Relaxed structures from a DFT study of Pt on Ru's site at the prismatic ⟨a⟩ edge dislocation in Ru (P63/mmc)

They can include metastable forms and reference structures, such as a clean host or a free molecule. Learned potentials proposed many of the starting structures, and made any amorphous part.

The defect in the dipole's cell (PtRu647), relaxed in PBEsol with the first 420 atoms held:
648
Lattice="36.5623 0 0 1.2785 27.9945 0 0 0 8.4954" pbc="T T T"
Ru 16.396 1.511 0.001
Ru 13.59 1.647 0.001
Ru 35.95 1.571 0.001
Ru 2.203 1.706 0.001
Ru 5.069 1.844 0.001
Ru 10.767 1.772 0.001
Ru 7.897 1.909 0.001
Ru 20.654 3.629 0.001
Ru 17.89 3.741 0.001
Ru 31.65 3.666 0.001
Ru 34.426 3.784 0.001
Ru 0.657 3.914 0.001
Ru 15.121 3.865 0.001
Ru 12.313 3.998 0.001
Ru 3.474 4.056 0.001
Ru 9.509 4.143 0.001
Ru 6.395 4.243 0.001
Ru 22.066 5.915 0.001
Ru 24.777 5.869 0.001
Ru 27.488 5.876 0.001
Ru 30.207 5.932 0.001
Ru 19.352 6 0.001
Ru 32.933 6.026 0.001
Ru 16.627 6.112 0.001
Ru 35.669 6.143 0.001
Ru 13.882 6.231 0.001
Ru 1.887 6.271 0.001
Ru 4.671 6.44 0
Ru 8.126 6.424 0.002
Ru 11.076 6.373 0.001
Ru 23.445 8.224 0.001
Ru 26.122 8.202 0.002
Ru 28.802 8.229 0.001
Ru 20.774 8.295 0.001
Ru 31.477 8.304 0.001
Ru 18.115 8.397 0.001
Ru 34.137 8.417 0.001
Ru 15.479 8.521 0.001
Ru 36.764 8.554 0.001
Ru 2.775 8.739 0.001
Ru 12.884 8.674 0.001
Ru 5.314 8.927 0
Ru 10.343 8.872 0.001
Ru 7.816 8.973 0
Ru 24.787 10.545 0.002
Ru 27.44 10.544 0.001
Ru 22.142 10.601 0.001
Ru 30.089 10.6 0.002
Ru 19.509 10.702 0.001
Ru 32.725 10.705 0.001
Ru 16.89 10.828 0.001
Ru 35.343 10.842 0.001
Ru 1.378 11.002 0.001
Ru 14.286 10.968 0.001
Ru 11.699 11.111 0
Ru 3.963 11.15 0
Ru 9.12 11.232 0
Ru 6.54 11.268 0
Ru 20.863 13.015 0.002
Ru 18.256 13.143 0.001
Ru 33.964 13.14 0.001
Ru 15.657 13.281 0.001
Ru 36.562 13.297 0.001
Ru 2.6 13.446 0.001
Ru 13.059 13.422 0.001
Ru 10.453 13.534 0
Ru 5.211 13.555 0
Ru 7.834 13.588 0
Ru 17.01 15.596 0.001
Ru 1.245 15.732 0.001
Ru 14.404 15.726 0.001
Ru 3.868 15.844 0.001
Ru 11.784 15.834 0.001
Ru 6.508 15.903 0
Ru 9.151 15.898 0
Ru 15.769 18.034 0.001
Ru 2.503 18.141 0.001
Ru 13.133 18.141 0.001
Ru 5.159 18.216 0.001
Ru 7.822 18.243 0
Ru 10.483 18.217 0.001
Ru 14.523 20.439 0.001
Ru 3.776 20.514 0.001
Ru 11.845 20.524 0.001
Ru 6.469 20.566 0.001
Ru 9.158 20.57 0.001
Ru 15.982 22.708 0.001
Ru 2.343 22.786 0.001
Ru 13.249 22.813 0.001
Ru 5.077 22.868 0.001
Ru 7.804 22.904 0.001
Ru 10.526 22.884 0.001
Ru 3.651 25.136 0.001
Ru 14.694 25.067 0.001
Ru 6.417 25.216 0.001
Ru 9.171 25.229 0.001
Ru 11.925 25.176 0.001
Ru 16.175 27.292 0.001
Ru 2.173 27.36 0.001
Ru 13.38 27.418 0.001
Ru 4.981 27.483 0.001
Ru 10.567 27.534 0.001
Ru 7.786 27.562 0.001
Ru 17.763 0.703 2.125
Ru 14.957 0.839 2.125
Ru 0.827 0.902 2.125
Ru 3.659 1.037 2.125
Ru 12.157 0.965 2.125
Ru 6.496 1.134 2.125
Ru 9.307 1.102 2.125
Ru 19.245 2.928 2.125
Ru 16.472 3.05 2.125
Ru 33.07 2.978 2.125
Ru 35.86 3.106 2.125
Ru 2.108 3.243 2.125
Ru 13.678 3.187 2.125
Ru 10.872 3.315 2.124
Ru 4.968 3.399 2.125
Ru 7.934 3.515 2.124
Ru 23.413 5.112 2.125
Ru 26.134 5.093 2.125
Ru 28.861 5.13 2.125
Ru 20.689 5.183 2.125
Ru 31.595 5.213 2.125
Ru 17.957 5.288 2.125
Ru 34.339 5.323 2.125
Ru 0.541 5.446 2.125
Ru 15.217 5.404 2.125
Ru 12.43 5.527 2.125
Ru 3.346 5.568 2.125
Ru 6.318 5.638 2.125
Ru 9.603 5.611 2.124
Ru 24.779 7.427 2.125
Ru 27.469 7.432 2.125
Ru 22.092 7.472 2.125
Ru 30.161 7.484 2.125
Ru 19.414 7.556 2.125
Ru 32.845 7.577 2.125
Ru 16.748 7.666 2.125
Ru 35.508 7.695 2.125
Ru 1.57 7.84 2.125
Ru 14.112 7.795 2.125
Ru 4.108 8.04 2.125
Ru 6.596 8.019 2.122
Ru 11.534 7.96 2.124
Ru 9.025 8.075 2.125
Ru 23.453 9.779 2.125
Ru 26.115 9.755 2.125
Ru 28.778 9.782 2.125
Ru 20.803 9.855 2.125
Ru 31.433 9.858 2.125
Ru 18.169 9.961 2.125
Ru 34.069 9.974 2.125
Ru 15.552 10.085 2.125
Ru 36.681 10.11 2.125
Ru 12.957 10.219 2.124
Ru 2.706 10.267 2.124
Ru 5.28 10.43 2.124
Ru 10.38 10.374 2.124
Ru 7.823 10.495 2.124
Ru 22.152 12.162 2.125
Ru 19.533 12.269 2.125
Ru 32.691 12.267 2.125
Ru 16.926 12.399 2.125
Ru 35.298 12.409 2.125
Ru 14.328 12.541 2.125
Ru 1.331 12.571 2.125
Ru 3.927 12.704 2.124
Ru 11.735 12.678 2.124
Ru 6.529 12.803 2.124
Ru 9.135 12.777 2.124
Ru 18.28 14.714 2.125
Ru 15.679 14.852 2.125
Ru 36.534 14.86 2.125
Ru 2.579 14.997 2.124
Ru 13.073 14.981 2.124
Ru 5.198 15.096 2.124
Ru 7.83 15.126 2.124
Ru 10.457 15.081 2.124
Ru 17.046 17.167 2.125
Ru 1.212 17.295 2.125
Ru 14.427 17.294 2.125
Ru 3.847 17.399 2.124
Ru 11.796 17.395 2.124
Ru 6.497 17.454 2.124
Ru 9.149 17.451 2.124
Ru 15.822 19.598 2.125
Ru 2.46 19.695 2.125
Ru 13.163 19.7 2.124
Ru 5.136 19.769 2.124
Ru 7.815 19.795 2.124
Ru 10.493 19.772 2.124
Ru 14.585 21.995 2.125
Ru 3.73 22.066 2.125
Ru 6.45 22.121 2.124
Ru 9.16 22.127 2.124
Ru 11.872 22.081 2.124
Ru 2.289 24.333 2.125
Ru 16.049 24.255 2.125
Ru 5.052 24.422 2.124
Ru 10.537 24.442 2.125
Ru 13.284 24.367 2.125
Ru 7.796 24.463 2.124
Ru 17.544 26.485 2.125
Ru 14.748 26.611 2.125
Ru 37.363 26.559 2.125
Ru 3.606 26.682 2.125
Ru 11.949 26.733 2.125
Ru 6.4 26.777 2.125
Ru 9.174 26.795 2.124
Ru 16.396 1.511 4.249
Ru 13.59 1.647 4.249
Ru 35.95 1.571 4.249
Ru 2.203 1.706 4.249
Ru 5.069 1.844 4.248
Ru 10.767 1.772 4.249
Ru 7.897 1.909 4.248
Ru 20.654 3.629 4.249
Ru 17.89 3.741 4.249
Ru 31.65 3.666 4.249
Ru 34.426 3.784 4.249
Ru 0.657 3.914 4.249
Ru 15.121 3.864 4.249
Ru 12.313 3.998 4.249
Ru 3.474 4.056 4.248
Ru 9.509 4.143 4.249
Ru 6.395 4.243 4.249
Ru 22.066 5.915 4.249
Ru 24.777 5.869 4.249
Ru 27.488 5.876 4.249
Ru 30.207 5.932 4.249
Ru 19.352 6 4.249
Ru 32.933 6.026 4.249
Ru 16.627 6.112 4.249
Ru 35.669 6.143 4.249
Ru 13.882 6.231 4.248
Ru 1.887 6.271 4.248
Ru 4.671 6.439 4.248
Ru 8.126 6.424 4.25
Ru 11.076 6.373 4.249
Ru 23.445 8.224 4.249
Ru 26.122 8.202 4.249
Ru 28.802 8.229 4.249
Ru 20.774 8.295 4.249
Ru 31.477 8.304 4.249
Ru 18.115 8.397 4.249
Ru 34.137 8.417 4.249
Ru 15.479 8.521 4.249
Ru 36.764 8.554 4.249
Ru 2.775 8.739 4.248
Ru 12.884 8.674 4.248
Ru 5.314 8.927 4.248
Ru 10.343 8.872 4.249
Ru 7.816 8.973 4.247
Ru 24.787 10.545 4.249
Ru 27.44 10.544 4.249
Ru 22.142 10.601 4.249
Ru 30.089 10.6 4.249
Ru 19.509 10.702 4.249
Ru 32.725 10.705 4.249
Ru 16.89 10.828 4.249
Ru 35.343 10.842 4.249
Ru 1.378 11.002 4.248
Ru 14.286 10.968 4.249
Ru 11.699 11.111 4.248
Ru 3.963 11.15 4.248
Ru 9.12 11.232 4.248
Ru 6.54 11.268 4.248
Ru 20.863 13.015 4.249
Ru 18.256 13.143 4.249
Ru 33.964 13.14 4.249
Ru 15.657 13.281 4.249
Ru 36.562 13.297 4.249
Ru 2.6 13.446 4.248
Ru 13.059 13.422 4.248
Ru 10.453 13.534 4.248
Ru 5.211 13.555 4.248
Ru 7.834 13.588 4.248
Ru 17.01 15.596 4.249
Ru 1.245 15.732 4.248
Ru 14.404 15.726 4.248
Ru 3.868 15.844 4.248
Ru 11.784 15.834 4.248
Ru 6.508 15.903 4.248
Ru 9.151 15.898 4.248
Ru 15.769 18.034 4.249
Ru 2.503 18.141 4.248
Ru 13.133 18.141 4.248
Ru 5.159 18.216 4.248
Ru 7.822 18.243 4.248
Ru 10.483 18.217 4.248
Ru 14.523 20.439 4.248
Ru 3.776 20.514 4.248
Ru 11.845 20.524 4.248
Ru 6.469 20.566 4.248
Ru 9.158 20.57 4.248
Ru 15.982 22.708 4.249
Ru 2.343 22.786 4.249
Ru 13.249 22.813 4.248
Ru 5.077 22.868 4.248
Ru 7.804 22.904 4.248
Ru 10.526 22.884 4.248
Ru 3.651 25.136 4.249
Ru 14.694 25.067 4.249
Ru 6.417 25.216 4.248
Ru 9.171 25.229 4.248
Ru 11.925 25.176 4.248
Ru 16.175 27.292 4.249
Ru 2.173 27.36 4.249
Ru 13.38 27.418 4.249
Ru 4.981 27.483 4.249
Ru 10.567 27.534 4.248
Ru 7.786 27.562 4.248
Ru 17.763 0.703 6.373
Ru 14.957 0.839 6.372
Ru 0.827 0.902 6.372
Ru 3.659 1.037 6.372
Ru 12.157 0.965 6.373
Ru 6.496 1.134 6.372
Ru 9.307 1.102 6.372
Ru 19.245 2.928 6.373
Ru 16.472 3.05 6.373
Ru 33.07 2.978 6.373
Ru 35.86 3.106 6.372
Ru 2.108 3.243 6.372
Ru 13.678 3.187 6.373
Ru 10.872 3.315 6.372
Ru 4.968 3.399 6.372
Ru 7.934 3.515 6.372
Ru 23.413 5.112 6.373
Ru 26.134 5.093 6.373
Ru 28.861 5.13 6.373
Ru 20.689 5.183 6.373
Ru 31.595 5.213 6.373
Ru 17.957 5.288 6.373
Ru 34.339 5.323 6.372
Ru 0.541 5.446 6.372
Ru 15.217 5.404 6.373
Ru 12.43 5.527 6.373
Ru 3.346 5.568 6.373
Ru 6.318 5.638 6.373
Ru 9.602 5.611 6.372
Ru 24.779 7.427 6.373
Ru 27.469 7.432 6.373
Ru 22.092 7.472 6.373
Ru 30.161 7.484 6.373
Ru 19.414 7.556 6.373
Ru 32.845 7.577 6.372
Ru 16.748 7.666 6.373
Ru 35.508 7.695 6.373
Ru 1.57 7.84 6.373
Ru 14.112 7.795 6.372
Ru 4.108 8.04 6.372
Ru 6.596 8.019 6.37
Ru 11.534 7.96 6.372
Ru 9.025 8.075 6.372
Ru 23.453 9.779 6.373
Ru 26.115 9.755 6.373
Ru 28.778 9.782 6.373
Ru 20.803 9.855 6.373
Ru 31.433 9.858 6.373
Ru 18.169 9.961 6.373
Ru 34.069 9.974 6.373
Ru 15.552 10.085 6.372
Ru 36.681 10.11 6.372
Ru 12.957 10.219 6.372
Ru 2.706 10.267 6.372
Ru 5.28 10.43 6.371
Ru 10.38 10.374 6.372
Ru 7.823 10.495 6.371
Ru 22.152 12.162 6.373
Ru 19.533 12.269 6.373
Ru 32.691 12.267 6.373
Ru 16.926 12.399 6.372
Ru 35.298 12.409 6.372
Ru 14.328 12.541 6.372
Ru 1.331 12.571 6.372
Ru 3.927 12.704 6.372
Ru 11.735 12.678 6.372
Ru 6.529 12.803 6.371
Ru 9.135 12.777 6.371
Ru 18.28 14.714 6.372
Ru 15.679 14.852 6.372
Ru 36.534 14.86 6.372
Ru 2.579 14.997 6.372
Ru 13.073 14.981 6.372
Ru 5.198 15.096 6.371
Ru 7.83 15.126 6.372
Ru 10.457 15.081 6.371
Ru 17.046 17.167 6.372
Ru 1.212 17.295 6.372
Ru 14.427 17.294 6.372
Ru 3.847 17.399 6.372
Ru 11.796 17.395 6.372
Ru 6.497 17.454 6.372
Ru 9.149 17.451 6.372
Ru 15.822 19.598 6.372
Ru 2.46 19.695 6.372
Ru 13.163 19.7 6.372
Ru 5.136 19.769 6.372
Ru 7.815 19.795 6.372
Ru 10.493 19.772 6.372
Ru 14.585 21.995 6.372
Ru 3.73 22.066 6.372
Ru 6.45 22.121 6.372
Ru 9.16 22.127 6.372
Ru 11.872 22.081 6.372
Ru 2.289 24.333 6.372
Ru 16.049 24.255 6.372
Ru 5.052 24.422 6.372
Ru 10.537 24.442 6.372
Ru 13.284 24.367 6.372
Ru 7.796 24.463 6.372
Ru 17.544 26.485 6.372
Ru 14.748 26.611 6.372
Ru 37.363 26.559 6.372
Ru 3.606 26.682 6.372
Ru 11.949 26.733 6.372
Ru 6.4 26.777 6.372
Ru 9.174 26.795 6.372
Ru 24.765 1.206 0.001
Ru 27.539 1.223 0.001
Ru 21.981 1.271 0.001
Ru 30.337 1.318 0.001
Ru 19.19 1.385 0.001
Ru 33.137 1.439 0.001
Ru 26.142 3.535 0.001
Ru 23.402 3.554 0.001
Ru 28.887 3.575 0.001
Ru 23.479 12.916 0.002
Ru 26.106 12.87 0.002
Ru 28.738 12.901 0.002
Ru 31.358 13 0.002
Ru 24.8 15.214 0.002
Ru 27.408 15.195 0.002
Ru 22.202 15.319 0.002
Ru 30.013 15.284 0.002
Ru 32.607 15.427 0.001
Ru 19.609 15.454 0.001
Ru 35.201 15.589 0.001
Ru 26.117 17.512 0.002
Ru 23.559 17.623 0.002
Ru 28.665 17.56 0.003
Ru 31.233 17.73 0.002
Ru 20.981 17.776 0.001
Ru 18.385 17.91 0.001
Ru 33.82 17.886 0.001
Ru 36.431 18.026 0.001
Ru 24.918 19.931 0.002
Ru 27.359 19.889 0.006
Ru 22.403 20.035 0.002
Ru 29.832 19.962 0.001
Ru 19.826 20.2 0.001
Ru 32.374 20.154 0.001
Ru 17.19 20.328 0.001
Ru 34.992 20.304 0.001
Ru 1.093 20.422 0.001
Ru 24.333 22.38 0.001
Pt 27.529 22.365 -0.001
Ru 30.623 22.417 0.002
Ru 21.513 22.472 0.001
Ru 18.72 22.591 0.001
Ru 33.381 22.553 0.002
Ru 36.164 22.676 0.001
Ru 25.938 24.53 0.002
Ru 28.992 24.601 0.001
Ru 23.072 24.684 0.001
Ru 20.254 24.809 0.001
Ru 31.823 24.759 0.001
Ru 17.467 24.945 0.001
Ru 34.643 24.89 0.001
Ru 37.43 25.021 0.001
Ru 24.634 26.9 0.001
Ru 27.441 26.856 0.001
Ru 21.78 27.03 0.001
Ru 30.266 26.955 0.001
Ru 33.112 27.094 0.001
Ru 18.981 27.157 0.001
Ru 35.921 27.228 0.001
Ru 26.153 0.437 2.124
Ru 23.365 0.47 2.124
Ru 28.957 0.516 2.123
Ru 20.557 0.58 2.124
Ru 31.766 0.637 2.124
Ru 34.578 0.77 2.125
Ru 22.013 2.824 2.125
Ru 24.769 2.77 2.125
Ru 27.522 2.784 2.125
Ru 30.288 2.863 2.125
Ru 24.785 12.099 2.126
Ru 27.429 12.094 2.126
Ru 30.069 12.153 2.125
Ru 26.103 14.407 2.125
Ru 28.727 14.44 2.125
Ru 23.483 14.462 2.126
Ru 31.338 14.549 2.126
Ru 20.877 14.573 2.125
Ru 33.937 14.701 2.125
Ru 27.399 16.726 2.128
Ru 24.818 16.763 2.125
Ru 29.978 16.841 2.126
Ru 22.239 16.886 2.125
Ru 19.651 17.028 2.125
Ru 32.561 16.996 2.125
Ru 35.158 17.155 2.125
Ru 26.123 19.018 2.13
Ru 23.597 19.125 2.122
Ru 28.631 19.06 2.131
Ru 21.054 19.322 2.126
Ru 31.167 19.254 2.125
Ru 33.739 19.442 2.126
Ru 18.459 19.473 2.125
Ru 36.363 19.583 2.125
Ru 22.854 21.623 2.126
Ru 29.237 21.56 2.137
Ru 32.056 21.72 2.131
Ru 20.055 21.766 2.124
Ru 17.31 21.882 2.125
Ru 34.827 21.858 2.124
Ru 1.005 21.972 2.125
Ru 24.421 23.854 2.127
Ru 30.468 23.933 2.126
Ru 21.623 24.001 2.125
Ru 18.816 24.13 2.124
Ru 33.277 24.086 2.127
Ru 36.075 24.214 2.124
Ru 26.026 26.104 2.129
Ru 23.172 26.228 2.125
Ru 28.874 26.152 2.126
Ru 20.346 26.348 2.125
Ru 31.728 26.292 2.126
Ru 34.551 26.426 2.125
Ru 25.796 21.566 2.176
Ru 27.515 23.798 2.158
Ru 24.765 1.206 4.249
Ru 27.539 1.223 4.249
Ru 21.984 1.269 4.249
Ru 30.335 1.317 4.249
Ru 19.19 1.385 4.249
Ru 33.137 1.439 4.249
Ru 26.142 3.536 4.249
Ru 23.401 3.555 4.249
Ru 28.888 3.576 4.249
Ru 23.479 12.916 4.249
Ru 26.106 12.87 4.249
Ru 28.739 12.9 4.25
Ru 31.357 13 4.249
Ru 24.802 15.219 4.25
Ru 27.408 15.191 4.25
Ru 22.202 15.318 4.249
Ru 30.011 15.289 4.25
Ru 32.607 15.427 4.249
Ru 19.609 15.454 4.249
Ru 35.201 15.589 4.249
Ru 26.117 17.498 4.25
Ru 23.558 17.623 4.25
Ru 31.233 17.728 4.25
Ru 20.981 17.776 4.249
Ru 18.386 17.91 4.249
Ru 33.819 17.887 4.249
Ru 36.431 18.025 4.249
Ru 24.917 19.912 4.248
Ru 22.408 20.037 4.25
Ru 29.832 19.955 4.249
Ru 19.827 20.201 4.249
Ru 32.37 20.153 4.249
Ru 17.19 20.329 4.249
Ru 34.993 20.304 4.249
Ru 1.092 20.422 4.249
Ru 24.322 22.385 4.249
Ru 27.576 22.382 4.247
Ru 30.587 22.421 4.249
Ru 21.504 22.47 4.249
Ru 18.72 22.591 4.249
Ru 33.395 22.553 4.249
Ru 36.161 22.676 4.249
Ru 25.965 24.513 4.25
Ru 28.983 24.604 4.248
Ru 23.07 24.686 4.249
Ru 20.255 24.81 4.249
Ru 31.82 24.754 4.249
Ru 17.467 24.945 4.248
Ru 34.643 24.892 4.249
Ru 37.43 25.021 4.249
Ru 24.625 26.906 4.249
Ru 27.442 26.864 4.249
Ru 21.778 27.032 4.249
Ru 30.274 26.963 4.249
Ru 33.112 27.094 4.249
Ru 18.981 27.157 4.249
Ru 35.921 27.228 4.249
Ru 28.66 17.556 4.25
Ru 27.35 19.993 4.255
Ru 25.795 21.565 6.314
Ru 27.515 23.797 6.337
Ru 26.153 0.437 6.374
Ru 23.365 0.47 6.374
Ru 28.957 0.516 6.374
Ru 20.557 0.58 6.374
Ru 31.766 0.637 6.373
Ru 34.578 0.77 6.373
Ru 22.013 2.824 6.373
Ru 24.769 2.77 6.373
Ru 27.522 2.784 6.373
Ru 30.288 2.863 6.373
Ru 24.785 12.098 6.373
Ru 27.429 12.094 6.373
Ru 30.069 12.153 6.373
Ru 26.103 14.407 6.375
Ru 28.727 14.44 6.374
Ru 23.483 14.462 6.373
Ru 31.338 14.549 6.373
Ru 20.878 14.573 6.373
Ru 33.937 14.701 6.373
Ru 27.399 16.726 6.372
Ru 24.818 16.763 6.374
Ru 29.978 16.841 6.373
Ru 22.239 16.886 6.374
Ru 19.651 17.028 6.373
Ru 32.561 16.996 6.373
Ru 35.158 17.155 6.373
Ru 26.123 19.018 6.371
Ru 23.597 19.126 6.375
Ru 28.631 19.059 6.37
Ru 21.054 19.321 6.372
Ru 31.167 19.254 6.373
Ru 33.739 19.442 6.372
Ru 18.459 19.473 6.373
Ru 36.363 19.583 6.373
Ru 22.854 21.623 6.371
Ru 29.238 21.56 6.36
Ru 32.056 21.72 6.367
Ru 20.056 21.765 6.374
Ru 17.31 21.882 6.373
Ru 34.827 21.857 6.374
Ru 1.005 21.972 6.372
Ru 24.421 23.855 6.369
Ru 30.468 23.932 6.373
Ru 21.623 24.001 6.372
Ru 18.816 24.13 6.373
Ru 33.277 24.086 6.371
Ru 36.075 24.214 6.373
Ru 26.026 26.103 6.369
Ru 23.172 26.228 6.372
Ru 28.874 26.152 6.372
Ru 20.346 26.348 6.373
Ru 31.728 26.292 6.372
Ru 34.552 26.426 6.373
